Relaxed structures from a DFT study of an adlayer of NO on Si-terminated NiSi2(111)

They can include metastable forms and reference structures, such as a clean host or a free molecule. Learned potentials proposed many of the starting structures, and made any amorphous part.

A slab (N10Ni36O10Si72), relaxed in rev-vdW-DF2 with the first 54 atoms held:
128
Lattice="11.5344 0 0 -5.7672 9.9891 0 0 0 27.5" pbc="T T F"
Si 0 2.22 6
Si 3.845 2.22 6
Si 7.69 2.22 6
Si -1.922 5.55 6
Si 1.922 5.55 6
Si 5.767 5.55 6
Si -3.845 8.879 6
Si 0 8.879 6
Si 3.845 8.879 6
Ni 1.922 1.11 6.785
Ni 5.767 1.11 6.785
Ni 9.612 1.11 6.785
Ni 0 4.44 6.785
Ni 3.845 4.44 6.785
Ni 7.69 4.44 6.785
Ni -1.922 7.769 6.785
Ni 1.922 7.769 6.785
Ni 5.767 7.769 6.785
Si 0 0 7.57
Si 3.845 0 7.57
Si 7.69 0 7.57
Si -1.922 3.33 7.57
Si 1.922 3.33 7.57
Si 5.767 3.33 7.57
Si -3.845 6.659 7.57
Si 0 6.659 7.57
Si 3.845 6.659 7.57
Si 1.922 1.11 9.139
Si 5.767 1.11 9.139
Si 9.612 1.11 9.139
Si 0 4.44 9.139
Si 3.845 4.44 9.139
Si 7.69 4.44 9.139
Si -1.922 7.769 9.139
Si 1.922 7.769 9.139
Si 5.767 7.769 9.139
Ni 0 0 9.924
Ni 3.845 0 9.924
Ni 7.69 0 9.924
Ni -1.922 3.33 9.924
Ni 1.922 3.33 9.924
Ni 5.767 3.33 9.924
Ni -3.845 6.659 9.924
Ni 0 6.659 9.924
Ni 3.845 6.659 9.924
Si 0 2.22 10.709
Si 3.845 2.22 10.709
Si 7.69 2.22 10.709
Si -1.922 5.55 10.709
Si 1.922 5.55 10.709
Si 5.767 5.55 10.709
Si -3.845 8.879 10.709
Si 0 8.879 10.709
Si 3.845 8.879 10.709
Si -0.005 0.011 12.292
Si 3.903 0.028 12.324
Si -1.919 3.328 12.293
Si 1.951 3.305 12.259
Si 5.763 3.332 12.302
Si 3.866 6.635 12.299
Si 0.06 6.691 12.31
Si 7.678 6.653 12.268
Si 1.967 9.982 12.36
Ni -3.832 8.901 12.942
Ni 0.018 2.247 12.97
Ni 7.68 2.222 13.006
Ni 1.941 5.496 12.999
Ni -1.875 5.604 12.959
Ni 3.863 2.244 13.092
Ni 5.762 5.55 13.098
Ni 3.911 8.832 13.09
Ni 0.064 8.905 13.214
Si 9.621 1.174 13.829
Si 7.744 4.438 13.76
Si -1.926 7.803 13.791
Si 1.877 1.119 13.852
Si -0.018 4.41 13.859
Si 1.977 7.689 13.915
Si 5.879 7.722 14.023
Si 5.762 1.185 14.053
Si 3.819 4.429 14.053
Si -2.028 5.536 15.271
Si -3.82 8.856 15.284
Si 1.785 5.395 15.351
Si 3.506 2.27 15.474
Si 4.155 8.921 15.503
Si -0.318 9.052 15.638
Si 7.496 2.14 15.816
Si 5.534 5.113 15.854
Ni 9.443 1.019 16.04
Si -0.122 2.216 15.985
Ni 7.697 4.38 15.98
Ni 6.897 6.842 16.034
Ni -2.083 7.618 16.048
Ni 1.736 0.881 16.096
Ni -0.189 4.442 16.113
Ni 2.512 7.337 16.069
Ni 5.347 1.259 16.32
Ni 3.454 4.367 16.476
N 1.156 8.648 16.762
N 3.929 8.033 17.194
Si 2.307 9.922 17.425
Si 3.475 0.69 17.616
N -0.891 1.632 17.603
Si -1.836 4.085 17.647
N 6.627 1.95 17.667
N 5.074 4.622 17.746
Si -0.743 7.09 17.687
Si 5.403 7.215 17.69
Si 6.61 3.702 17.811
Si 1.532 3.838 17.761
N -0.553 5.351 18.041
O 0.685 7.901 17.972
Si 0.697 0.926 18.094
Si -3.631 7.302 18.061
O 3.382 8.903 18.259
O 9.968 2.635 18.447
N 8.097 4.563 18.359
N -2.077 8.047 18.444
O 7.255 0.947 18.525
N 6.526 8.302 18.492
O 5.043 5.806 18.596
N 1.652 2.314 18.725
O 3.057 1.884 18.785
O 0.569 4.835 18.829
O -1.979 9.415 18.761
O 8.085 5.845 18.976
O -5.146 9.592 19.157

A slab (N10Ni36O10Si72), relaxed in rev-vdW-DF2 with the first 54 atoms held:
128
Lattice="11.5344 0 0 -5.7672 9.9891 0 0 0 27.5" pbc="T T F"
Si 0 2.22 6
Si 3.845 2.22 6
Si 7.69 2.22 6
Si -1.922 5.55 6
Si 1.922 5.55 6
Si 5.767 5.55 6
Si -3.845 8.879 6
Si 0 8.879 6
Si 3.845 8.879 6
Ni 1.922 1.11 6.785
Ni 5.767 1.11 6.785
Ni 9.612 1.11 6.785
Ni 0 4.44 6.785
Ni 3.845 4.44 6.785
Ni 7.69 4.44 6.785
Ni -1.922 7.769 6.785
Ni 1.922 7.769 6.785
Ni 5.767 7.769 6.785
Si 0 0 7.57
Si 3.845 0 7.57
Si 7.69 0 7.57
Si -1.922 3.33 7.57
Si 1.922 3.33 7.57
Si 5.767 3.33 7.57
Si -3.845 6.659 7.57
Si 0 6.659 7.57
Si 3.845 6.659 7.57
Si 1.922 1.11 9.139
Si 5.767 1.11 9.139
Si 9.612 1.11 9.139
Si 0 4.44 9.139
Si 3.845 4.44 9.139
Si 7.69 4.44 9.139
Si -1.922 7.769 9.139
Si 1.922 7.769 9.139
Si 5.767 7.769 9.139
Ni 0 0 9.924
Ni 3.845 0 9.924
Ni 7.69 0 9.924
Ni -1.922 3.33 9.924
Ni 1.922 3.33 9.924
Ni 5.767 3.33 9.924
Ni -3.845 6.659 9.924
Ni 0 6.659 9.924
Ni 3.845 6.659 9.924
Si 0 2.22 10.709
Si 3.845 2.22 10.709
Si 7.69 2.22 10.709
Si -1.922 5.55 10.709
Si 1.922 5.55 10.709
Si 5.767 5.55 10.709
Si -3.845 8.879 10.709
Si 0 8.879 10.709
Si 3.845 8.879 10.709
Si -0.003 0.019 12.281
Si 3.906 0.022 12.317
Si 1.939 3.326 12.287
Si 5.764 3.313 12.29
Si 9.599 3.31 12.301
Si 3.859 6.633 12.298
Si 7.681 6.64 12.26
Si 0.059 6.691 12.318
Si 1.959 9.955 12.339
Ni -3.82 8.901 12.918
Ni -0.008 2.242 12.991
Ni 1.943 5.532 13.03
Ni -1.887 5.581 12.954
Ni 3.854 2.242 13.098
Ni 7.671 2.188 13.051
Ni 5.767 5.518 13.061
Ni 3.901 8.842 13.058
Ni 0.06 8.894 13.253
Si 7.728 4.426 13.804
Si 5.845 7.74 13.804
Si -1.949 7.774 13.791
Si 1.868 1.114 13.86
Si 9.626 1.104 13.906
Si -0.011 4.425 13.874
Si 2.008 7.705 14.035
Si 5.718 1.161 14.078
Si 3.834 4.445 14.077
Si -3.831 8.882 15.229
Si -1.983 5.541 15.265
Si 1.83 5.453 15.407
Si 7.612 2.062 15.484
Si 3.552 2.243 15.476
Si 4.15 8.728 15.468
Si -0.355 9.072 15.641
Si 5.671 5.255 15.824
Si -0.138 2.18 15.99
Ni 7.804 4.265 16.011
Ni -2.118 7.648 16.031
Ni 1.755 0.894 16.102
Ni 9.443 0.871 16.139
Ni -0.158 4.417 16.12
Ni 6.178 7.409 16.051
Ni 2.431 7.434 16.291
Ni 5.427 1.271 16.378
Ni 3.518 4.334 16.43
N 1.006 8.728 16.886
Si 7.921 0.009 17.558
Si 3.466 0.719 17.613
N -0.885 1.601 17.619
Si -1.846 4.024 17.621
N 5.157 4.635 17.573
Si 6.569 3.55 17.736
Si -0.858 7.045 17.682
Si 1.553 3.84 17.764
Si -3.85 7.314 17.877
Si 4.997 7.257 17.939
N 3.349 7.783 17.942
N -0.594 5.314 18.029
O 0.483 7.959 18.047
Si 0.704 0.919 18.1
N 6.161 1.907 18.104
N 8.035 4.541 18.16
N -2.264 8.04 18.26
O 9.961 2.602 18.463
O 4.995 5.668 18.583
N 6.337 8.242 18.593
O 3.051 8.996 18.598
O 7.164 1.041 18.658
N 1.652 2.311 18.736
O 7.956 5.858 18.744
O -2.087 9.376 18.685
O 3.065 1.897 18.794
O 0.542 4.827 18.816
O -5.182 9.575 19.154

A slab (N11Ni36O11Si72), relaxed in rev-vdW-DF2 with the first 54 atoms held:
130
Lattice="11.5344 0 0 -5.7672 9.9891 0 0 0 27.5" pbc="T T F"
Si 0 2.22 6
Si 3.845 2.22 6
Si 7.69 2.22 6
Si -1.922 5.55 6
Si 1.922 5.55 6
Si 5.767 5.55 6
Si -3.845 8.879 6
Si 0 8.879 6
Si 3.845 8.879 6
Ni 1.922 1.11 6.785
Ni 5.767 1.11 6.785
Ni 9.612 1.11 6.785
Ni 0 4.44 6.785
Ni 3.845 4.44 6.785
Ni 7.69 4.44 6.785
Ni -1.922 7.769 6.785
Ni 1.922 7.769 6.785
Ni 5.767 7.769 6.785
Si 0 0 7.57
Si 3.845 0 7.57
Si 7.69 0 7.57
Si -1.922 3.33 7.57
Si 1.922 3.33 7.57
Si 5.767 3.33 7.57
Si -3.845 6.659 7.57
Si 0 6.659 7.57
Si 3.845 6.659 7.57
Si 1.922 1.11 9.139
Si 5.767 1.11 9.139
Si 9.612 1.11 9.139
Si 0 4.44 9.139
Si 3.845 4.44 9.139
Si 7.69 4.44 9.139
Si -1.922 7.769 9.139
Si 1.922 7.769 9.139
Si 5.767 7.769 9.139
Ni 0 0 9.924
Ni 3.845 0 9.924
Ni 7.69 0 9.924
Ni -1.922 3.33 9.924
Ni 1.922 3.33 9.924
Ni 5.767 3.33 9.924
Ni -3.845 6.659 9.924
Ni 0 6.659 9.924
Ni 3.845 6.659 9.924
Si 0 2.22 10.709
Si 3.845 2.22 10.709
Si 7.69 2.22 10.709
Si -1.922 5.55 10.709
Si 1.922 5.55 10.709
Si 5.767 5.55 10.709
Si -3.845 8.879 10.709
Si 0 8.879 10.709
Si 3.845 8.879 10.709
Si -1.924 3.352 12.248
Si -3.824 6.641 12.231
Si 7.79 0.032 12.303
Si 5.682 3.327 12.275
Si 0.112 6.671 12.278
Si -5.711 9.947 12.301
Si -1.9 9.976 12.265
Si 1.938 3.299 12.353
Si 3.909 6.695 12.357
Ni -0.072 2.197 13.016
Ni 7.635 2.323 12.972
Ni -1.874 5.595 12.97
Ni -3.752 8.792 13.043
Ni 0.071 8.933 12.976
Ni 2.009 5.543 13.115
Ni 5.814 5.532 13.078
Ni 3.782 2.127 13.203
Ni 3.935 8.945 13.25
Si 0.02 4.414 13.723
Si -1.761 7.771 13.839
Si 1.776 1.024 13.855
Si 5.832 1.104 13.873
Si 9.503 1.233 13.925
Si 7.778 4.559 13.901
Si 2.005 7.778 13.882
Si 3.993 4.369 14.028
Si 5.861 7.701 13.977
Si 7.659 2.496 15.238
Si -1.664 5.596 15.286
Si 0.308 8.944 15.315
Si -3.501 8.596 15.407
Si 4.12 2.016 15.539
Si 6.037 5.513 15.565
Si 4.645 9.394 15.566
Si 2.366 5.029 15.75
Ni 1.144 6.856 15.841
Si -0.358 2.232 15.868
Ni 0.179 4.402 15.923
Ni 1.138 0.47 15.976
Ni -1.413 7.765 16.149
Ni 6.286 1.07 16.172
Ni 8.12 4.535 16.193
Ni 9.1 1.208 16.306
Ni 6.133 7.729 16.3
N 2.911 1.028 16.358
Ni 4.378 4.145 16.356
N 4.306 8.242 17.031
Si 2.786 7.277 17.344
N 0.314 1.461 17.525
Si 5.959 2.999 17.515
N 2.87 4.668 17.609
O 3.235 0.651 17.707
Si 1.338 3.792 17.71
Si -1.374 9.438 17.734
Si -3.253 6.064 17.816
Si -0.043 6.622 17.798
N 6.995 7.362 17.916
Si 9.252 3.026 18.004
N 7.602 3.749 18.033
Si 7.607 0.152 18.064
N 5.835 0.517 18.102
Si 10.359 0.67 18.063
N -0.065 4.832 18.09
N -1.773 7.036 18.157
O 3.056 5.911 18.348
O 4.545 9.001 18.311
O 1.175 2.281 18.385
N 1.907 8.392 18.372
O 5.548 1.825 18.729
O -1.172 4.14 18.723
O 7.594 4.944 18.927
O 0.694 7.745 18.854
O -1.911 8.307 18.908
O 6.759 7.744 19.061
N 9.504 1.688 19.248
O 8.211 1.01 19.399

A slab (N11Ni36O11Si72), relaxed in rev-vdW-DF2 with the first 54 atoms held:
130
Lattice="11.5344 0 0 -5.7672 9.9891 0 0 0 27.5" pbc="T T F"
Si 0 2.22 6
Si 3.845 2.22 6
Si 7.69 2.22 6
Si -1.922 5.55 6
Si 1.922 5.55 6
Si 5.767 5.55 6
Si -3.845 8.879 6
Si 0 8.879 6
Si 3.845 8.879 6
Ni 1.922 1.11 6.785
Ni 5.767 1.11 6.785
Ni 9.612 1.11 6.785
Ni 0 4.44 6.785
Ni 3.845 4.44 6.785
Ni 7.69 4.44 6.785
Ni -1.922 7.769 6.785
Ni 1.922 7.769 6.785
Ni 5.767 7.769 6.785
Si 0 0 7.57
Si 3.845 0 7.57
Si 7.69 0 7.57
Si -1.922 3.33 7.57
Si 1.922 3.33 7.57
Si 5.767 3.33 7.57
Si -3.845 6.659 7.57
Si 0 6.659 7.57
Si 3.845 6.659 7.57
Si 1.922 1.11 9.139
Si 5.767 1.11 9.139
Si 9.612 1.11 9.139
Si 0 4.44 9.139
Si 3.845 4.44 9.139
Si 7.69 4.44 9.139
Si -1.922 7.769 9.139
Si 1.922 7.769 9.139
Si 5.767 7.769 9.139
Ni 0 0 9.924
Ni 3.845 0 9.924
Ni 7.69 0 9.924
Ni -1.922 3.33 9.924
Ni 1.922 3.33 9.924
Ni 5.767 3.33 9.924
Ni -3.845 6.659 9.924
Ni 0 6.659 9.924
Ni 3.845 6.659 9.924
Si 0 2.22 10.709
Si 3.845 2.22 10.709
Si 7.69 2.22 10.709
Si -1.922 5.55 10.709
Si 1.922 5.55 10.709
Si 5.767 5.55 10.709
Si -3.845 8.879 10.709
Si 0 8.879 10.709
Si 3.845 8.879 10.709
Si 3.844 0.016 12.285
Si 1.952 3.343 12.304
Si 5.706 3.289 12.342
Si 9.586 3.31 12.274
Si 7.67 6.62 12.279
Si 0.001 6.664 12.26
Si 3.908 6.662 12.295
Si 1.989 9.949 12.291
Si -5.707 9.97 12.312
Ni 7.667 2.165 12.995
Ni 0.003 2.259 13.034
Ni -1.926 5.523 13.008
Ni 5.767 5.498 13.004
Ni 1.945 5.601 13.001
Ni -3.799 8.825 13.034
Ni 0.018 8.895 13.001
Ni 3.945 8.853 13.114
Ni 3.742 2.169 13.238
Si 9.621 1.109 13.834
Si 0.031 4.488 13.826
Si -1.87 7.74 13.84
Si 1.959 7.809 13.835
Si 5.742 1.135 13.924
Si 7.664 4.398 13.88
Si 1.798 1.001 14.045
Si 3.841 4.487 13.964
Si 5.861 7.633 14.025
Si 0.088 9.037 15.331
Si 7.8 2.145 15.35
Si -0.046 2.413 15.402
Si -1.905 5.56 15.36
Si 1.925 5.746 15.369
Si -3.664 8.713 15.425
Si 4.077 8.846 15.636
Si 3.939 2.357 15.681
Ni 0.085 4.631 16.047
Si 5.831 5.414 16.031
Ni 1.939 7.992 16.045
Ni 9.801 1.106 16.087
Ni 7.868 4.343 16.102
Ni -1.637 7.838 16.079
Ni 5.908 1.253 16.184
Ni 3.679 4.598 16.19
Ni 1.079 0.581 16.313
Ni 6.146 7.643 16.299
N 2.59 1.678 16.81
N 4.445 7.785 17.235
Si 7.905 6.236 17.536
Si 9.212 2.952 17.571
Si 1.285 3.14 17.618
Si -1.606 9.517 17.631
N 4.96 5.242 17.666
Si -0.305 6.201 17.671
Si 3.337 6.413 17.698
Si 1.608 9.483 17.706
N 2.697 4.075 17.827
O 3.306 0.973 17.855
Si 6.025 2.787 17.903
N -1.956 7.012 17.899
Si 10.754 0.194 17.955
N 5.773 0.27 18.033
N 7.624 3.667 18.021
N -0.087 4.453 18.102
N 1.946 7.723 18.127
N 9.384 1.279 18.249
N 0.795 0.641 18.377
O 4.599 8.641 18.434
O -1.317 3.864 18.531
O 5.109 4.078 18.488
O 2.485 5.275 18.602
O 0.68 7.184 18.596
O 8.241 0.55 18.675
O 0.734 2.049 18.741
O 7.707 4.956 18.742
O -2.002 8.256 18.745
O 5.784 1.444 18.956

A slab (N12Ni36O12Si72), relaxed in rev-vdW-DF2 with the first 54 atoms held:
132
Lattice="11.5344 0 0 -5.7672 9.9891 0 0 0 27.5" pbc="T T F"
Si 0 2.22 6
Si 3.845 2.22 6
Si 7.69 2.22 6
Si -1.922 5.55 6
Si 1.922 5.55 6
Si 5.767 5.55 6
Si -3.845 8.879 6
Si 0 8.879 6
Si 3.845 8.879 6
Ni 1.922 1.11 6.785
Ni 5.767 1.11 6.785
Ni 9.612 1.11 6.785
Ni 0 4.44 6.785
Ni 3.845 4.44 6.785
Ni 7.69 4.44 6.785
Ni -1.922 7.769 6.785
Ni 1.922 7.769 6.785
Ni 5.767 7.769 6.785
Si 0 0 7.57
Si 3.845 0 7.57
Si 7.69 0 7.57
Si -1.922 3.33 7.57
Si 1.922 3.33 7.57
Si 5.767 3.33 7.57
Si -3.845 6.659 7.57
Si 0 6.659 7.57
Si 3.845 6.659 7.57
Si 1.922 1.11 9.139
Si 5.767 1.11 9.139
Si 9.612 1.11 9.139
Si 0 4.44 9.139
Si 3.845 4.44 9.139
Si 7.69 4.44 9.139
Si -1.922 7.769 9.139
Si 1.922 7.769 9.139
Si 5.767 7.769 9.139
Ni 0 0 9.924
Ni 3.845 0 9.924
Ni 7.69 0 9.924
Ni -1.922 3.33 9.924
Ni 1.922 3.33 9.924
Ni 5.767 3.33 9.924
Ni -3.845 6.659 9.924
Ni 0 6.659 9.924
Ni 3.845 6.659 9.924
Si 0 2.22 10.709
Si 3.845 2.22 10.709
Si 7.69 2.22 10.709
Si -1.922 5.55 10.709
Si 1.922 5.55 10.709
Si 5.767 5.55 10.709
Si -3.845 8.879 10.709
Si 0 8.879 10.709
Si 3.845 8.879 10.709
Si 3.877 0.047 12.292
Si 7.756 0.018 12.288
Si 1.928 3.274 12.331
Si 9.617 3.312 12.265
Si 5.721 3.359 12.31
Si -3.817 6.639 12.25
Si 0.039 6.681 12.252
Si 3.889 6.676 12.305
Si 5.812 9.879 12.336
Ni 7.676 2.269 12.995
Ni -1.87 5.54 12.993
Ni 1.943 5.539 12.988
Ni 5.803 5.571 12.992
Ni -3.717 8.805 13.005
Ni 0.053 8.937 13.028
Ni -0.044 2.105 13.06
Ni 3.855 8.854 13.215
Ni 3.801 2.224 13.252
Si 0.025 4.356 13.764
Si 5.795 1.206 13.925
Si 7.702 4.567 13.906
Si -1.781 7.727 13.863
Si 1.894 7.708 13.91
Si 1.878 0.981 13.989
Si 9.503 1.103 13.979
Si 3.905 4.542 13.951
Si 5.848 7.729 13.991
Si 7.735 2.522 15.288
Si 1.837 5.479 15.321
Si -3.52 8.716 15.342
Si 0.159 9.15 15.343
Si -1.747 5.558 15.352
Si -0.259 2.012 15.49
Si 3.471 8.959 15.619
Si 4.123 2.495 15.669
Ni 0.039 4.194 15.953
Si 5.945 5.7 16.077
Ni -1.446 7.836 16.139
Ni 1.398 0.593 16.224
Ni 6.087 1.369 16.223
Ni 7.903 4.619 16.172
Ni 3.81 4.767 16.175
Ni 1.554 7.553 16.186
Ni 6.147 7.961 16.254
Ni 9.103 1.113 16.38
N 2.792 1.834 16.771
N 4.373 8.085 17.053
Si 1.448 3.241 17.462
N 4.982 5.556 17.633
Si 3.322 6.685 17.626
Si -1.372 9.66 17.639
N 2.761 4.305 17.783
Si -3.197 6.127 17.79
Si 0.036 6.491 17.776
N 0.62 0.847 17.922
O 3.395 1.026 17.86
Si 6.13 3.062 17.871
N -0.021 4.658 17.887
N 7.103 7.541 17.885
N -1.686 7.126 18.049
Si 1.975 9.946 18.034
N 5.979 0.511 18.071
Si 10.476 0.51 18.078
Si 9.329 2.829 18.071
N 7.792 3.751 18.144
N 1.987 8.069 18.109
O 4.496 8.855 18.308
O 5.23 4.383 18.448
O -1.218 4.13 18.507
O 2.451 5.499 18.502
O 0.818 2.134 18.555
O -1.788 8.434 18.784
O 5.842 1.734 18.924
O 0.837 7.546 18.858
O 7.872 4.985 18.98
O -4.605 8.028 18.99
N 9.619 1.481 19.317
O 8.342 0.739 19.416

A slab (N12Ni36O12Si72), relaxed in rev-vdW-DF2 with the first 54 atoms held:
132
Lattice="11.5344 0 0 -5.7672 9.9891 0 0 0 27.5" pbc="T T F"
Si 0 2.22 6
Si 3.845 2.22 6
Si 7.69 2.22 6
Si -1.922 5.55 6
Si 1.922 5.55 6
Si 5.767 5.55 6
Si -3.845 8.879 6
Si 0 8.879 6
Si 3.845 8.879 6
Ni 1.922 1.11 6.785
Ni 5.767 1.11 6.785
Ni 9.612 1.11 6.785
Ni 0 4.44 6.785
Ni 3.845 4.44 6.785
Ni 7.69 4.44 6.785
Ni -1.922 7.769 6.785
Ni 1.922 7.769 6.785
Ni 5.767 7.769 6.785
Si 0 0 7.57
Si 3.845 0 7.57
Si 7.69 0 7.57
Si -1.922 3.33 7.57
Si 1.922 3.33 7.57
Si 5.767 3.33 7.57
Si -3.845 6.659 7.57
Si 0 6.659 7.57
Si 3.845 6.659 7.57
Si 1.922 1.11 9.139
Si 5.767 1.11 9.139
Si 9.612 1.11 9.139
Si 0 4.44 9.139
Si 3.845 4.44 9.139
Si 7.69 4.44 9.139
Si -1.922 7.769 9.139
Si 1.922 7.769 9.139
Si 5.767 7.769 9.139
Ni 0 0 9.924
Ni 3.845 0 9.924
Ni 7.69 0 9.924
Ni -1.922 3.33 9.924
Ni 1.922 3.33 9.924
Ni 5.767 3.33 9.924
Ni -3.845 6.659 9.924
Ni 0 6.659 9.924
Ni 3.845 6.659 9.924
Si 0 2.22 10.709
Si 3.845 2.22 10.709
Si 7.69 2.22 10.709
Si -1.922 5.55 10.709
Si 1.922 5.55 10.709
Si 5.767 5.55 10.709
Si -3.845 8.879 10.709
Si 0 8.879 10.709
Si 3.845 8.879 10.709
Si 3.852 0.01 12.271
Si 1.887 3.311 12.256
Si -1.871 3.362 12.25
Si 5.771 3.364 12.26
Si -3.794 6.618 12.29
Si 0.038 6.749 12.291
Si 5.788 9.853 12.305
Si 1.989 9.987 12.292
Si 3.846 6.573 12.37
Ni 0.012 2.091 12.935
Ni 3.802 2.272 12.989
Ni 7.722 2.316 13.005
Ni -3.781 8.807 13.04
Ni 1.831 5.499 13.067
Ni -1.826 5.612 13.073
Ni 0.041 9.004 13.061
Ni 5.818 5.499 13.175
Ni 3.817 8.751 13.171
Si 9.609 1.085 13.677
Si 5.768 1.219 13.65
Si 1.975 1.052 13.762
Si 3.781 4.436 13.826
Si -0.074 4.226 13.869
Si 7.865 4.492 13.957
Si 1.857 7.688 13.995
Si 5.903 7.697 13.969
Si -1.809 7.866 13.974
Si 0.115 1.863 15.293
Si 8.146 2.433 15.324
Si -1.342 5.843 15.442
Si -3.556 8.841 15.533
Si 4.309 8.908 15.458
Si 0.452 9.148 15.513
Si 1.681 4.883 15.563
Si 6.29 5.321 15.625
Si 5.38 1.976 15.784
Ni 3.416 3.447 15.798
Ni 9.696 1.004 15.927
Ni 2.092 1.103 15.945
Ni 0.962 6.931 16.051
Ni -0.497 3.796 16.191
N 5.345 3.826 16.186
Ni 8.515 4.544 16.255
Ni 6.098 7.564 16.251
Ni -1.361 8.004 16.272
N 3.829 1.511 16.518
Ni 7.157 0.97 16.706
N 4.276 8.021 17.069
N 2.484 4.455 17.214
Si 2.75 7.075 17.415
N 1.05 1.104 17.631
Si 10.925 0.582 17.714
O 5.556 3.777 17.666
Si -3.034 6.187 17.809
N 7.102 7.396 17.805
O 3.971 1.065 17.906
Si 1.022 3.729 17.886
O 3.195 5.512 17.909
Si -0.959 9.601 17.96
Si 6.793 2.696 18.05
Si -1.604 3.301 18.237
Si 0.128 6.61 18.169
N -1.592 7.207 18.238
O 4.42 9.037 18.186
N 8.194 3.779 18.267
Si 2.401 9.842 18.431
N 6.414 0.362 18.555
O 1.297 2.216 18.561
N 10.07 1.619 18.848
N 2.229 8.113 18.756
N 0.306 4.984 18.907
O 6.881 7.933 18.891
O 7.966 5.062 18.992
O -1.698 8.471 19.036
O 0.897 7.735 19.171
O 6.255 1.666 19.277
O 8.921 0.985 19.446
O -0.965 4.417 19.353

A slab (N12Ni36O12Si72), relaxed in rev-vdW-DF2 with the first 54 atoms held:
132
Lattice="11.5344 0 0 -5.7672 9.9891 0 0 0 27.5" pbc="T T F"
Si 0 2.22 6
Si 3.845 2.22 6
Si 7.69 2.22 6
Si -1.922 5.55 6
Si 1.922 5.55 6
Si 5.767 5.55 6
Si -3.845 8.879 6
Si 0 8.879 6
Si 3.845 8.879 6
Ni 1.922 1.11 6.785
Ni 5.767 1.11 6.785
Ni 9.612 1.11 6.785
Ni 0 4.44 6.785
Ni 3.845 4.44 6.785
Ni 7.69 4.44 6.785
Ni -1.922 7.769 6.785
Ni 1.922 7.769 6.785
Ni 5.767 7.769 6.785
Si 0 0 7.57
Si 3.845 0 7.57
Si 7.69 0 7.57
Si -1.922 3.33 7.57
Si 1.922 3.33 7.57
Si 5.767 3.33 7.57
Si -3.845 6.659 7.57
Si 0 6.659 7.57
Si 3.845 6.659 7.57
Si 1.922 1.11 9.139
Si 5.767 1.11 9.139
Si 9.612 1.11 9.139
Si 0 4.44 9.139
Si 3.845 4.44 9.139
Si 7.69 4.44 9.139
Si -1.922 7.769 9.139
Si 1.922 7.769 9.139
Si 5.767 7.769 9.139
Ni 0 0 9.924
Ni 3.845 0 9.924
Ni 7.69 0 9.924
Ni -1.922 3.33 9.924
Ni 1.922 3.33 9.924
Ni 5.767 3.33 9.924
Ni -3.845 6.659 9.924
Ni 0 6.659 9.924
Ni 3.845 6.659 9.924
Si 0 2.22 10.709
Si 3.845 2.22 10.709
Si 7.69 2.22 10.709
Si -1.922 5.55 10.709
Si 1.922 5.55 10.709
Si 5.767 5.55 10.709
Si -3.845 8.879 10.709
Si 0 8.879 10.709
Si 3.845 8.879 10.709
Si 3.845 0.007 12.302
Si 1.968 3.318 12.319
Si 5.724 3.281 12.331
Si 9.591 3.318 12.273
Si 3.917 6.647 12.297
Si 7.7 6.623 12.3
Si -0.006 6.663 12.274
Si -5.711 9.969 12.325
Si 1.95 9.965 12.27
Ni 7.679 2.175 13.01
Ni 0.006 2.263 13.027
Ni -1.913 5.512 13.031
Ni 5.796 5.478 12.983
Ni 1.958 5.585 13.008
Ni -3.796 8.839 12.973
Ni 0.014 8.886 13.017
Ni 3.867 8.871 13.046
Ni 3.777 2.166 13.23
Si 9.633 1.115 13.81
Si 5.825 7.69 13.822
Si 5.763 1.127 13.934
Si 0.046 4.483 13.854
Si -1.929 7.747 13.915
Si 1.944 7.785 13.863
Si 1.819 0.983 14.022
Si 7.682 4.409 13.963
Si 3.878 4.473 13.952
Si 0.068 9.027 15.338
Si 7.824 2.161 15.364
Si -0.01 2.408 15.398
Si -1.866 5.498 15.389
Si 1.972 5.708 15.381
Si 3.861 8.859 15.506
Si 3.999 2.308 15.691
Ni 5.828 7.704 16.012
Si -3.627 8.573 16.047
Ni 9.831 1.086 16.062
Ni 0.142 4.612 16.084
Si 5.903 5.425 16.104
Ni 1.841 7.928 16.095
Ni 5.954 1.217 16.196
Ni 7.925 4.343 16.232
Ni 3.719 4.529 16.174
Ni -1.55 7.721 16.152
Ni 1.13 0.576 16.275
N 2.692 1.587 16.829
N 4.27 7.751 17.102
N 7.263 7.375 17.239
Si 9.307 2.824 17.575
Si 1.397 2.965 17.621
N 4.991 5.253 17.676
Si 3.339 6.327 17.709
Si -1.499 9.422 17.707
N 2.779 3.951 17.814
Si -0.106 6.043 17.834
Si 1.671 9.37 17.791
Si 10.842 0.075 17.871
O 3.402 0.887 17.887
Si 6.084 2.753 17.915
Si -3.379 6.035 18.005
N -1.713 6.857 18.042
N 5.864 0.23 18.056
N 7.736 3.494 18.094
N 0.031 4.274 18.124
N 9.487 1.151 18.223
N 2.018 7.608 18.23
N 0.884 0.486 18.335
O 4.621 8.534 18.306
O 5.221 4.095 18.499
O -1.21 3.714 18.551
O 2.508 5.143 18.578
O 8.345 0.449 18.694
O 7.214 7.253 18.741
O 0.843 1.881 18.755
O 0.806 7.057 18.787
O -1.697 8.136 18.848
O 5.862 1.407 18.976
O 7.854 4.664 18.984
